Relaxed point defects in Ca4NiO6 (R-3c)

Each is one defect in a periodic cell, named by the atoms that it adds and removes. Nearby atoms may have rearranged, and its site needn't be the most stable one. Unless it was free, the lattice is the bulk crystal's, which may come from another functional.

One interstitial Ni atom (Ca32Ni9O48, charge +1, atomic moments summing to 1 μB), loosely relaxed in r2SCAN:
89
Lattice="0 0 -11.0752 -9.0933 5.25 -3.6917 9.0933 5.25 -3.6917" pbc="T T T"
O -0.583 9.085 -17.424
O 0.585 6.869 -15.77
Ca -1.727 7.556 -15.682
O -3.955 6.431 -15.514
O 5.071 6.43 -15.488
O 2.805 8.165 -15.428
Ni 1.091 8.531 -14.969
Ni -0.01 5.243 -14.728
O -0.656 9.08 -14.129
Ca -2.885 4.908 -13.873
Ca 6.205 4.969 -13.872
Ca 4.468 7.897 -13.849
O -7.569 5.538 -13.712
O 1.529 5.321 -13.589
O -1.029 6.365 -13.555
Ca 1.005 7.401 -12.973
Ni 4.559 2.635 -12.919
O -3.603 6.658 -12.168
O 5.521 6.666 -12.186
O 3.017 7.611 -12.089
Ca -1.794 2.288 -12.029
Ca -0.086 5.006 -11.951
Ca -5.689 5.278 -12.044
Ca 3.402 5.208 -11.95
Ca -1.77 8.175 -11.948
O 3.007 2.852 -11.815
O -3.604 3.868 -11.816
O 5.548 3.862 -11.792
O 0.634 9.146 -11.704
O -7.496 4.896 -10.437
O -0.512 6.712 -10.436
O 1.54 5.015 -10.333
O -1.013 4.02 -10.247
Ca 6.215 5.567 -10.181
Ca 1.174 2.648 -10.146
Ca 4.537 2.624 -10.149
Ca -2.899 5.541 -10.149
O -1.029 1.265 -10.039
O -5.175 6.44 -9.975
Ca 1.735 7.643 -10.023
O -3.016 8.092 -9.968
O 4.011 6.418 -9.946
Ni -9.022 5.212 -9.275
Ni -0.003 5.288 -9.229
O 0.963 9.362 -8.551
O 2.982 2.429 -8.487
O -3.982 4.083 -8.485
O 5.138 4.081 -8.484
Ca -0.068 0.119 -8.423
Ca -1.188 7.923 -8.359
Ca -1.715 2.963 -8.307
Ca -6.217 4.961 -8.291
Ca 2.864 4.983 -8.299
O 7.589 5.385 -8.272
O 0.555 3.859 -8.088
O -1.545 5.56 -8.135
O 0.968 6.534 -8.142
Ni -4.527 2.625 -7.363
Ni 4.525 2.638 -7.378
O -0.564 1.394 -6.686
O 3.535 6.655 -6.662
O -5.508 6.661 -6.643
O -2.997 7.66 -6.643
Ca 1.734 8.259 -6.594
Ca 1.681 2.418 -6.484
Ca -3.37 5.267 -6.471
Ca 0.015 5.37 -6.451
Ca 5.665 5.277 -6.447
O -2.97 2.863 -6.296
O -5.481 3.862 -6.26
O 3.568 3.876 -6.278
O 0.986 4.106 -4.822
O -1.52 5.086 -4.802
O 7.516 5.056 -4.837
Ca -1.175 2.628 -4.69
Ca -4.492 2.625 -4.598
Ca 4.537 2.644 -4.615
Ca -6.221 5.58 -4.631
Ca 2.85 5.606 -4.589
O 0.975 1.251 -4.535
O -2.872 2.322 -3.064
O -5.146 4.104 -2.99
O 3.976 4.088 -2.934
Ca -0.048 0.122 -2.795
Ca 1.715 2.932 -2.787
O -0.585 3.745 -2.693
Ni -4.56 2.632 -1.88
O 0.538 1.547 -1.122
Ni -0.025 0.056 -0.053

O in place of one Ca atom (Ca31Ni8O49, charge -2), loosely relaxed in r2SCAN:
88
Lattice="0 0 -11.0752 -9.0933 5.25 -3.6917 9.0933 5.25 -3.6917" pbc="T T T"
Ca -1.573 7.743 -15.693
O -3.972 6.418 -15.498
O 5.109 6.418 -15.545
O 2.992 8.084 -15.546
Ca -2.892 4.999 -13.855
Ca 1.14 7.929 -13.889
Ca 4.518 7.878 -13.885
O -0.916 9.187 -13.908
Ca 6.358 4.972 -13.815
O -0.556 3.785 -13.665
O -7.538 5.439 -13.736
O 1.564 5.474 -13.691
O -0.972 6.446 -13.68
Ni 0.066 10.403 -12.861
O 5.478 6.646 -12.246
O -3.565 6.661 -12.203
O 3.009 7.636 -12.177
Ca -1.679 2.334 -12.071
Ca -5.926 5.227 -12.018
Ca 0.043 5.238 -12.008
Ca 3.412 5.239 -12.023
Ca -1.681 8.161 -11.979
O 3.027 2.872 -11.846
O -3.577 3.843 -11.848
O 5.551 3.851 -11.821
O 0.609 8.962 -11.747
Ni -4.554 7.859 -11.087
Ni 4.564 7.85 -11.102
O -0.988 4.044 -10.371
O -0.564 6.692 -10.352
O 1.552 4.985 -10.323
Ca 6.446 5.555 -10.327
O -1.024 1.264 -10.184
Ca 4.536 2.649 -10.162
O -7.473 4.96 -10.222
Ca -2.883 5.549 -10.199
Ca 1.701 7.566 -10.147
Ca 0.024 10.468 -10.139
Ca 1.037 2.458 -10.015
O -5.129 6.402 -9.992
O 4.007 6.387 -10.009
O -3.012 8.076 -9.981
Ni -0.004 5.247 -9.24
O 2.992 2.384 -8.498
O -3.968 4.073 -8.509
O 5.105 4.073 -8.474
O 1.002 9.233 -8.516
Ca -1.75 2.962 -8.443
Ca -6.203 4.934 -8.279
Ca 2.842 4.922 -8.315
Ca 4.562 7.829 -8.336
Ca -4.53 7.867 -8.306
Ca -1.168 7.868 -8.324
O -1.565 5.492 -8.152
O 0.546 3.806 -8.115
O 7.564 5.439 -8.09
O 0.966 6.457 -8.135
O -0.629 1.121 -7.833
Ni -0.004 10.485 -7.403
O 3.566 6.638 -6.667
O -5.478 6.638 -6.638
O -2.97 7.608 -6.637
Ca 1.698 2.232 -6.501
Ca -0.021 5.238 -6.468
Ca 5.742 5.235 -6.48
O -0.475 1.405 -6.417
Ca -3.349 5.246 -6.442
Ca 1.622 8.245 -6.434
O -0.603 9.03 -6.363
O -2.942 2.806 -6.323
O -5.474 3.829 -6.279
O 3.552 3.815 -6.281
Ni 4.54 7.87 -5.568
Ni -4.514 7.868 -5.541
O 7.536 4.982 -4.86
O 0.974 4.003 -4.81
O -1.552 4.972 -4.793
O 0.576 6.681 -4.81
Ca -6.238 5.534 -4.613
Ca 2.854 5.538 -4.644
Ca -1.188 2.622 -4.542
O 1.019 1.196 -4.385
Ni 0.002 5.233 -3.703
O -3.002 2.386 -2.984
O -5.123 4.069 -2.976
O 4.015 4.074 -2.964
Ca 1.706 2.894 -2.763
O 0.616 1.444 -1.145

O in place of one Ca atom (Ca31Ni8O49, charge -1, atomic moments summing to 0.9 μB), loosely relaxed in r2SCAN:
88
Lattice="0 0 -11.0752 -9.0933 5.25 -3.6917 9.0933 5.25 -3.6917" pbc="T T T"
Ca -1.576 7.737 -15.689
O -3.975 6.408 -15.507
O 5.123 6.419 -15.535
O 2.999 8.082 -15.539
Ca -2.881 4.988 -13.851
Ca -4.559 7.863 -13.853
Ca 1.148 7.918 -13.905
Ca 4.519 7.869 -13.875
O -0.93 9.189 -13.906
Ca 6.353 4.953 -13.789
O -0.559 3.782 -13.676
O -7.526 5.457 -13.728
O 1.566 5.47 -13.692
O -0.963 6.448 -13.682
Ni 0.07 10.398 -12.898
O 5.485 6.635 -12.223
O -3.563 6.656 -12.194
O 3.01 7.637 -12.165
Ca -1.678 2.332 -12.057
Ca -5.909 5.231 -12.01
Ca 0.037 5.234 -12.014
Ca 3.392 5.234 -12.021
Ca -1.674 8.143 -11.979
O 3.014 2.859 -11.841
O -3.574 3.84 -11.836
O 5.529 3.84 -11.808
O 0.6 9 -11.774
Ni 4.566 7.848 -11.089
Ni -4.538 7.868 -11.088
O -0.991 4.035 -10.375
O -0.55 6.686 -10.35
O 1.552 4.97 -10.325
O -7.478 4.956 -10.245
Ca -2.881 5.549 -10.198
Ca 6.261 5.468 -10.214
O -0.951 1.25 -10.118
Ca 1.115 2.52 -10.088
Ca 1.704 7.569 -10.143
O -5.122 6.422 -9.986
O 3.993 6.394 -9.991
O -2.993 8.088 -9.986
Ni -0.004 5.231 -9.245
O 3.001 2.4 -8.489
O -3.958 4.064 -8.502
O 5.125 4.075 -8.492
O 0.991 9.249 -8.513
Ca -1.767 2.987 -8.43
Ca -6.201 4.944 -8.283
Ca 2.858 4.937 -8.318
Ca -4.506 7.878 -8.302
Ca -1.154 7.877 -8.326
Ca 4.56 7.853 -8.322
O -1.562 5.487 -8.156
O 0.53 3.762 -8.113
O 7.562 5.481 -8.138
O 0.973 6.444 -8.145
O -0.86 0.965 -7.838
O -5.486 6.645 -6.651
O 3.572 6.644 -6.663
O -0.464 1.334 -6.569
O -2.966 7.624 -6.626
Ca 1.758 2.287 -6.472
Ca -9.08 5.249 -6.459
Ca -0.012 5.243 -6.475
Ca 5.736 5.242 -6.467
Ca -3.351 5.252 -6.441
Ca 1.629 8.244 -6.422
O -0.591 9.037 -6.355
O -2.935 2.795 -6.306
O -5.475 3.832 -6.283
O 3.579 3.834 -6.282
Ni 4.545 7.871 -5.561
Ni -4.522 7.866 -5.539
O 0.977 3.999 -4.821
O -1.547 4.991 -4.799
O 7.542 5.014 -4.832
O 0.585 6.679 -4.811
Ca -1.182 2.634 -4.563
Ca -6.239 5.538 -4.631
Ca 2.862 5.543 -4.642
O 0.996 1.219 -4.446
Ni -9.075 5.243 -3.687
Ni 0.007 5.234 -3.708
O -2.992 2.391 -2.976
O -5.124 4.076 -2.963
O 4.016 4.078 -2.955
Ca 1.71 2.906 -2.774
O 0.612 1.457 -1.144

O in place of one Ca atom (Ca31Ni8O49, charge +1, atomic moments summing to 0.9 μB), loosely relaxed in r2SCAN:
88
Lattice="0 0 -11.0752 -9.0933 5.25 -3.6917 9.0933 5.25 -3.6917" pbc="T T T"
Ni 0.074 10.44 -18.4
Ca -1.601 7.681 -15.708
O -3.979 6.416 -15.52
O 5.134 6.436 -15.507
O 3.005 8.089 -15.527
Ca -4.528 7.87 -13.85
Ca 1.168 7.892 -13.883
O -0.928 9.106 -13.928
Ca 6.252 4.932 -13.785
Ca -2.883 5.005 -13.85
O -0.577 3.776 -13.673
O -7.446 5.39 -13.735
O 1.551 5.463 -13.665
O -0.966 6.452 -13.661
Ni 0.025 10.406 -13
O -3.552 6.661 -12.178
O 5.526 6.674 -12.217
O 3.002 7.659 -12.152
O 0.545 1.485 -12.068
Ca -1.718 2.366 -12.041
Ca -5.837 5.231 -11.995
Ca 0.017 5.205 -11.992
Ca 3.375 5.251 -12.003
O 8.385 5.543 -12.007
Ca -1.691 8.141 -11.956
O 3.006 2.861 -11.824
O 5.519 3.842 -11.822
O -3.576 3.856 -11.831
O 0.576 9.119 -11.772
Ni -4.539 7.876 -11.083
O -0.566 6.675 -10.359
O -0.968 3.949 -10.334
O -7.487 4.944 -10.263
O 1.558 4.988 -10.32
Ca -4.572 2.648 -10.157
Ca -2.878 5.539 -10.179
Ca 6.27 5.49 -10.25
Ca 1.697 7.577 -10.155
Ca 1.236 2.589 -10.077
O -5.136 6.422 -9.991
O 4.003 6.403 -9.997
O -2.998 8.119 -9.963
O -0.769 1.108 -9.563
Ni 0.006 5.234 -9.233
O 3.019 2.397 -8.503
O -3.965 4.092 -8.475
O 5.135 4.079 -8.481
O 0.937 9.324 -8.54
Ca -1.735 3.021 -8.31
Ca -6.217 4.96 -8.282
Ca 2.871 4.962 -8.311
Ca 4.572 7.841 -8.319
Ca -1.184 7.868 -8.347
O 7.55 5.523 -8.237
O 0.969 6.485 -8.166
O 0.568 3.804 -8.09
O -1.547 5.485 -8.146
Ni -4.529 2.622 -7.387
O -0.565 1.187 -7.101
O -5.536 6.659 -6.654
O 3.585 6.64 -6.64
O -2.994 7.655 -6.639
Ca 1.716 2.31 -6.536
Ca 0.005 5.294 -6.463
Ca 5.689 5.252 -6.465
Ca -3.349 5.269 -6.441
Ca 1.675 8.2 -6.421
O -0.542 8.958 -6.379
O -2.938 2.829 -6.283
O -5.493 3.839 -6.263
O 3.564 3.842 -6.293
Ni -4.545 7.874 -5.539
O 0.965 4.026 -4.809
O -1.541 5.029 -4.795
O 0.599 6.695 -4.777
O 7.554 5.124 -4.69
O 0.878 1.283 -4.586
Ca 4.543 2.628 -4.619
Ca -1.195 2.674 -4.579
Ca -6.202 5.544 -4.645
Ca 2.86 5.549 -4.616
Ni 0.003 5.249 -3.695
O -2.983 2.386 -2.954
O -5.109 4.065 -2.955
O 3.987 4.085 -2.948
Ca -0.055 0.124 -2.776
Ca 1.714 2.964 -2.769
Ni -4.544 2.625 -1.849

O in place of one Ni atom (Ca32Ni7O49, charge -2), loosely relaxed in r2SCAN:
88
Lattice="0 0 -11.0752 -9.0933 5.25 -3.6917 9.0933 5.25 -3.6917" pbc="T T T"
Ca 0.027 10.478 -15.882
Ca -1.737 7.546 -15.654
O -4.013 6.408 -15.5
O 5.147 6.402 -15.512
O 3.04 8.099 -15.512
Ni -0.011 5.275 -14.778
O -0.97 9.287 -14.057
Ca 1.172 7.91 -13.877
Ca -2.845 4.947 -13.848
Ca -4.594 7.846 -13.824
O -0.637 3.856 -13.719
Ca 6.054 5.014 -13.736
O 1.539 5.497 -13.666
O -0.973 6.492 -13.658
O -7.301 5.593 -13.489
Ni 4.521 2.616 -12.904
O 5.458 6.609 -12.166
O -3.55 6.665 -12.169
O 3.02 7.679 -12.218
Ca -1.625 2.343 -11.989
Ca -0.001 5.224 -12.014
Ca -5.696 5.267 -11.982
Ca 3.33 5.251 -11.97
Ca -1.655 8.199 -11.986
O 2.997 2.882 -11.81
O -3.526 3.844 -11.837
O 5.494 3.839 -11.781
O 0.587 9.058 -11.84
O 1.544 4.947 -10.355
O -7.559 5.022 -10.366
O -0.557 6.68 -10.355
O -0.995 4.034 -10.341
Ca 1.084 2.497 -10.247
Ca -4.502 2.642 -10.168
Ca 6.26 5.549 -10.155
Ca -2.837 5.57 -10.156
Ca 1.722 7.569 -10.194
O 3.953 6.43 -9.976
O -2.956 8.115 -9.962
O -1.18 1.409 -9.867
O -5.098 6.444 -9.937
Ni -9.089 5.248 -9.25
Ni 0.015 5.218 -9.247
O 1.24 9.112 -8.697
O -3.922 4.072 -8.504
O 5.141 4.084 -8.494
O 3.037 2.454 -8.416
Ca -1.698 2.952 -8.264
Ca 2.842 4.914 -8.335
Ca -6.24 4.959 -8.312
Ca -1.048 7.801 -8.297
O 1.008 6.419 -8.168
O 0.566 3.783 -8.124
O -1.533 5.492 -8.131
O 7.575 5.474 -8.094
Ni -4.535 2.628 -7.401
Ni 4.574 2.644 -7.363
O -0.57 1.433 -6.678
O 3.596 6.649 -6.653
O -5.525 6.661 -6.644
O -3.02 7.641 -6.616
Ca 1.758 8.318 -6.576
Ca 1.677 2.313 -6.489
Ca 0.011 5.308 -6.464
Ca 5.665 5.266 -6.507
O -5.429 3.881 -6.351
Ca -3.408 5.258 -6.445
O -2.992 2.823 -6.272
O 3.601 3.878 -6.265
Ca -8.991 5.251 -6.325
O -0.464 8.609 -6.155
O 7.412 4.819 -4.861
O 0.954 4.045 -4.826
O -1.556 5.057 -4.819
O 0.62 6.706 -4.773
Ca -1.148 2.598 -4.603
Ca -4.574 2.653 -4.636
Ca 4.58 2.661 -4.6
Ca -6.396 5.595 -4.561
Ca 2.839 5.588 -4.631
O 0.981 1.216 -4.463
O 8.092 4.958 -3.587
O -2.984 2.364 -2.972
O -5.055 4.072 -2.941
O 3.941 4.09 -2.93
Ca 1.681 2.959 -2.799
Ni -4.514 2.619 -1.857
O 0.561 1.728 -1.317

O in place of one Ni atom (Ca32Ni7O49, charge -4), loosely relaxed in r2SCAN:
88
Lattice="0 0 -11.0752 -9.0933 5.25 -3.6917 9.0933 5.25 -3.6917" pbc="T T T"
O -0.58 8.787 -17.15
Ca -1.665 7.564 -15.645
O -4.027 6.388 -15.502
O 5.076 6.424 -15.537
O 3.028 8.134 -15.472
Ni 0.022 5.256 -14.749
O -0.959 9.295 -14.002
Ca 6.45 4.928 -13.864
Ca 1.183 7.917 -13.852
Ca -2.851 4.954 -13.832
O -0.618 3.846 -13.674
O 1.592 5.468 -13.653
O -0.92 6.484 -13.615
O -7.305 5.566 -13.486
Ni -4.54 2.647 -12.917
O -3.647 6.589 -12.243
O 3.024 7.67 -12.204
O 5.473 6.615 -12.118
Ca 0.068 5.21 -11.983
Ca 3.447 5.247 -12.023
Ca -5.71 5.268 -11.982
Ca -1.658 8.181 -11.96
Ca -1.585 2.378 -11.912
O 3.045 2.931 -11.857
O -3.533 3.838 -11.803
O 5.558 3.829 -11.785
O 0.577 9.05 -11.796
Ni -4.564 7.832 -11.106
O -0.979 4.079 -10.321
O 1.576 4.941 -10.318
O -7.562 5.023 -10.311
O -0.496 6.693 -10.332
Ca 1.056 2.471 -10.171
Ca 4.486 2.598 -10.167
Ca 6.279 5.54 -10.16
Ca 1.728 7.58 -10.17
Ca -4.475 2.585 -10.149
Ca -2.846 5.526 -10.148
O -3.01 7.811 -10.129
O 3.959 6.436 -9.952
O -5.174 6.444 -9.946
O -1.147 1.437 -9.722
Ni 0.033 5.235 -9.216
O 1.204 9.096 -8.643
Ca 0.011 0.015 -8.476
O 2.964 2.479 -8.465
O 5.152 4.045 -8.521
O -3.933 4.072 -8.495
Ca 2.844 4.897 -8.329
Ca -6.232 4.994 -8.291
Ca -4.356 7.966 -8.327
Ca -1.686 2.947 -8.244
Ca -0.917 7.841 -8.159
O 0.564 3.793 -8.081
O -1.514 5.518 -8.111
O 7.558 5.491 -8.078
O 1.045 6.409 -8.117
Ni -4.538 2.629 -7.378
O -5.473 6.698 -6.696
O -0.563 1.452 -6.602
Ca 5.644 5.365 -6.588
O 3.548 6.699 -6.643
O -2.96 7.544 -6.587
Ca 1.69 2.309 -6.455
Ca 1.666 8.39 -6.475
Ca -3.407 5.26 -6.434
Ca 0.02 5.285 -6.433
O -5.457 3.905 -6.337
O 3.634 3.869 -6.28
Ca -9.057 5.247 -6.254
O -3.011 2.839 -6.235
Ni 0.005 0.004 -5.508
Ni -4.507 7.875 -5.541
O 6.836 4.234 -5.146
O 0.97 4.02 -4.802
O -1.534 5.042 -4.781
O 7.601 5.419 -4.677
O 0.653 6.669 -4.741
Ca -1.155 2.601 -4.561
Ca -4.627 2.697 -4.616
Ca -6.418 5.609 -4.553
Ca 2.871 5.577 -4.629
O 0.977 1.212 -4.401
O -3.018 2.436 -2.981
O 4.089 4.118 -2.951
O -5.078 4.11 -2.925
Ca 1.735 2.942 -2.79
O 0.668 1.741 -1.273

O in place of one Ni atom (Ca32Ni7O49, charge -1, atomic moments summing to 0.9 μB), loosely relaxed in r2SCAN:
88
Lattice="0 0 -11.0752 -9.0933 5.25 -3.6917 9.0933 5.25 -3.6917" pbc="T T T"
Ca 0.024 10.469 -15.88
Ca -1.727 7.547 -15.651
O -3.987 6.424 -15.499
O 5.15 6.408 -15.51
O 3.035 8.103 -15.516
Ni -0.002 5.261 -14.772
O -0.967 9.284 -14.058
Ca 1.167 7.905 -13.874
Ca -2.851 4.955 -13.85
Ca 6.064 5.015 -13.757
O -0.637 3.837 -13.71
O 1.54 5.478 -13.657
O -0.967 6.481 -13.655
O -7.303 5.604 -13.525
Ni 4.535 2.625 -12.91
O 5.458 6.63 -12.161
O -3.557 6.666 -12.174
O 3.005 7.666 -12.207
Ca -1.66 2.358 -11.986
Ca -0.009 5.218 -12.012
Ca 3.337 5.242 -11.978
Ca -5.692 5.268 -11.985
Ca -1.668 8.196 -11.993
O 3.001 2.873 -11.817
O 5.497 3.85 -11.792
O -3.536 3.852 -11.832
O 0.582 9.059 -11.829
Ni 4.537 7.874 -11.082
O -7.561 5.02 -10.372
O 1.539 4.963 -10.353
O -0.568 6.682 -10.35
O -0.993 4.031 -10.333
Ca 1.089 2.53 -10.228
Ca -4.517 2.647 -10.164
Ca 6.256 5.546 -10.158
Ca -2.848 5.566 -10.158
Ca 1.694 7.532 -10.224
Ca 4.51 2.613 -10.134
O 3.939 6.429 -9.975
O -2.963 8.116 -9.967
O -1.169 1.402 -9.893
O -5.104 6.442 -9.948
Ni -9.09 5.247 -9.255
Ni 0.008 5.224 -9.243
O 1.292 9.182 -8.692
O -3.951 4.078 -8.487
O 5.134 4.09 -8.495
O 3.03 2.455 -8.427
Ca -1.707 2.947 -8.263
Ca 2.838 4.922 -8.326
Ca -6.245 4.968 -8.319
Ca -1.107 7.768 -8.28
O 0.995 6.448 -8.17
O 0.566 3.79 -8.126
O -1.542 5.477 -8.125
O 7.569 5.476 -8.104
Ni 4.567 2.645 -7.369
O -0.575 1.429 -6.684
O 3.601 6.645 -6.648
O -5.513 6.658 -6.642
O -3.009 7.652 -6.62
Ca 1.676 2.315 -6.491
Ca 0.02 5.306 -6.46
Ca 5.662 5.261 -6.511
Ca 1.791 8.275 -6.539
Ca -9.029 5.273 -6.367
Ca -3.394 5.264 -6.445
O -3.006 2.829 -6.272
O -5.467 3.877 -6.326
O 3.598 3.875 -6.265
O -0.423 8.579 -6.168
O 0.962 4.036 -4.819
O 7.417 4.814 -4.833
O -1.548 5.048 -4.815
O 0.625 6.69 -4.755
Ca -4.558 2.637 -4.627
Ca -1.153 2.602 -4.611
Ca 4.581 2.653 -4.608
Ca 2.846 5.579 -4.624
O 0.974 1.219 -4.459
Ca -6.295 5.629 -4.546
O 8.139 4.947 -3.582
O -2.981 2.363 -2.964
O -5.058 4.069 -2.947
O 3.945 4.086 -2.94
Ca 1.709 2.959 -2.814
Ni -4.513 2.62 -1.853
O 0.541 1.733 -1.321

O in place of one Ni atom (Ca32Ni7O49, charge -3, atomic moments summing to 0.9 μB), loosely relaxed in r2SCAN:
88
Lattice="0 0 -11.0752 -9.0933 5.25 -3.6917 9.0933 5.25 -3.6917" pbc="T T T"
O -0.582 8.781 -17.145
Ca -1.665 7.552 -15.65
O -4.034 6.38 -15.496
O 5.105 6.435 -15.543
O 3.027 8.13 -15.487
Ni 0.021 5.253 -14.752
O -0.955 9.293 -14.01
Ca 1.191 7.909 -13.859
Ca 6.348 4.91 -13.765
Ca -2.853 4.964 -13.848
O -0.621 3.845 -13.676
O 1.582 5.465 -13.652
O -0.925 6.486 -13.625
O -7.311 5.583 -13.48
Ni -4.537 2.649 -12.925
Ca -9.066 5.237 -12.165
O -3.601 6.627 -12.218
O 3.036 7.657 -12.214
O 5.503 6.609 -12.143
Ca -1.627 2.423 -11.971
Ca 0.054 5.223 -11.987
Ca 3.421 5.242 -12.005
Ca -5.695 5.275 -11.981
Ca -1.649 8.18 -11.987
O 3.02 2.906 -11.835
O 5.539 3.819 -11.773
O -3.542 3.861 -11.819
O 0.592 9.052 -11.811
Ni -4.544 7.866 -11.094
O -0.989 4.061 -10.326
O 1.567 4.948 -10.325
O -7.555 5.028 -10.324
O -0.52 6.691 -10.327
Ca 1.097 2.496 -10.2
Ca -4.479 2.599 -10.162
Ca 4.49 2.594 -10.156
Ca 1.73 7.568 -10.179
Ca 6.274 5.539 -10.147
Ca -2.835 5.571 -10.144
O -2.986 7.944 -10.098
O 3.971 6.43 -9.963
O -5.132 6.456 -9.939
O -1.165 1.392 -9.816
Ni -9.082 5.249 -9.212
Ni 0.026 5.228 -9.221
O 1.201 9.094 -8.656
O -3.918 4.066 -8.504
O 5.139 4.067 -8.523
O 2.99 2.468 -8.446
Ca -1.69 2.954 -8.255
Ca 2.844 4.904 -8.334
Ca -6.217 4.984 -8.304
Ca -4.395 7.958 -8.308
Ca -0.923 7.837 -8.153
O 0.56 3.773 -8.103
O -1.516 5.505 -8.109
O 7.573 5.476 -8.065
O 1.034 6.401 -8.124
Ni -4.525 2.623 -7.392
O -5.494 6.684 -6.679
O -0.567 1.442 -6.626
Ca 5.63 5.338 -6.577
O 3.558 6.69 -6.645
O -2.987 7.552 -6.579
Ca 1.695 2.307 -6.459
Ca 1.666 8.374 -6.484
O -5.451 3.885 -6.353
Ca -3.403 5.253 -6.434
Ca 0.024 5.27 -6.437
O -2.997 2.837 -6.251
O 3.627 3.879 -6.277
Ca -9.014 5.245 -6.296
Ni -4.531 7.86 -5.527
O 6.802 4.316 -4.948
O 0.971 4.014 -4.799
O -1.533 5.037 -4.788
O 0.654 6.66 -4.745
Ca -1.154 2.602 -4.573
Ca -4.614 2.688 -4.625
O 7.683 5.411 -4.6
Ca 2.869 5.582 -4.626
Ca -6.409 5.592 -4.543
O 0.984 1.21 -4.414
O -3.011 2.422 -2.983
O -5.082 4.106 -2.936
O 4.054 4.105 -2.934
Ca 1.724 2.95 -2.789
O 0.634 1.728 -1.272

O in place of one Ni atom (Ca32Ni7O49, charge +1, atomic moments summing to 2.6 μB), loosely relaxed in r2SCAN:
88
Lattice="0 0 -11.0752 -9.0933 5.25 -3.6917 9.0933 5.25 -3.6917" pbc="T T T"
Ca 0.055 10.451 -15.83
Ca -1.776 7.53 -15.587
O -3.973 6.413 -15.507
O 5.149 6.394 -15.509
O 3.004 8.062 -15.533
O -0.958 9.272 -14.039
Ca -2.883 4.944 -13.846
Ca 6.128 4.969 -13.767
Ca 1.15 7.887 -13.842
Ca 4.528 7.863 -13.831
O -0.647 3.816 -13.72
O 1.545 5.449 -13.668
O -0.971 6.454 -13.647
O -7.203 5.845 -13.481
Ni 0.003 10.493 -12.941
O 0.358 2.03 -12.501
O -3.575 6.641 -12.181
O 5.466 6.629 -12.17
O 2.985 7.657 -12.179
Ca -0.017 5.208 -12.009
Ca 3.341 5.242 -11.976
Ca -1.674 8.183 -11.988
Ca -1.805 2.356 -11.928
O 2.98 2.824 -11.854
Ca -5.642 5.191 -11.914
O -3.606 3.848 -11.821
O 5.477 3.842 -11.786
O 0.571 9.078 -11.787
Ni -4.544 7.862 -11.077
Ni 4.533 7.87 -11.073
O -7.547 4.996 -10.354
Ca 1.05 2.682 -10.255
O -1.005 4.03 -10.31
O 1.53 5.01 -10.347
O -0.585 6.698 -10.335
Ca 6.251 5.526 -10.174
Ca 1.678 7.579 -10.202
Ca 4.47 2.591 -10.146
Ca -2.84 5.562 -10.136
O -5.093 6.415 -9.959
O 3.95 6.418 -9.974
O -2.992 8.138 -9.993
O -1.164 1.257 -9.9
Ni -0.006 5.254 -9.233
O 1.082 9.28 -8.555
O -3.967 4.068 -8.488
O 5.098 4.058 -8.513
O 2.974 2.414 -8.449
Ca -1.701 2.931 -8.261
Ca 2.838 4.947 -8.333
Ca -6.241 4.958 -8.299
Ca -4.501 7.876 -8.316
Ca 4.575 7.857 -8.331
O 0.994 6.478 -8.153
Ca -1.082 7.822 -8.227
O 0.566 3.808 -8.133
O -1.547 5.5 -8.118
O 7.553 5.486 -8.114
O -0.571 1.41 -6.7
O -5.486 6.642 -6.651
O 3.622 6.6 -6.66
Ca 5.659 5.253 -6.552
O -2.978 7.692 -6.62
Ca 1.657 2.306 -6.49
Ca -3.371 5.256 -6.474
Ca -0.002 5.294 -6.46
Ca 1.818 8.105 -6.549
O -2.994 2.837 -6.287
O 3.569 3.832 -6.287
O -5.5 3.86 -6.274
O -0.329 8.505 -5.987
Ni 4.557 7.845 -5.548
Ni -4.549 7.872 -5.538
O 0.966 4.039 -4.829
O 7.472 4.909 -4.759
O -1.552 5.038 -4.797
O 0.638 6.673 -4.75
Ca -1.156 2.604 -4.639
Ca 2.877 5.543 -4.622
Ca -6.172 5.556 -4.596
O 0.979 1.234 -4.468
O 8.614 5.129 -3.941
Ni 0 5.245 -3.698
O -5.13 4.032 -2.958
O 3.971 4.08 -2.953
O -2.987 2.382 -2.943
Ca 1.795 2.984 -2.89
Ca 0.03 0.108 -2.716
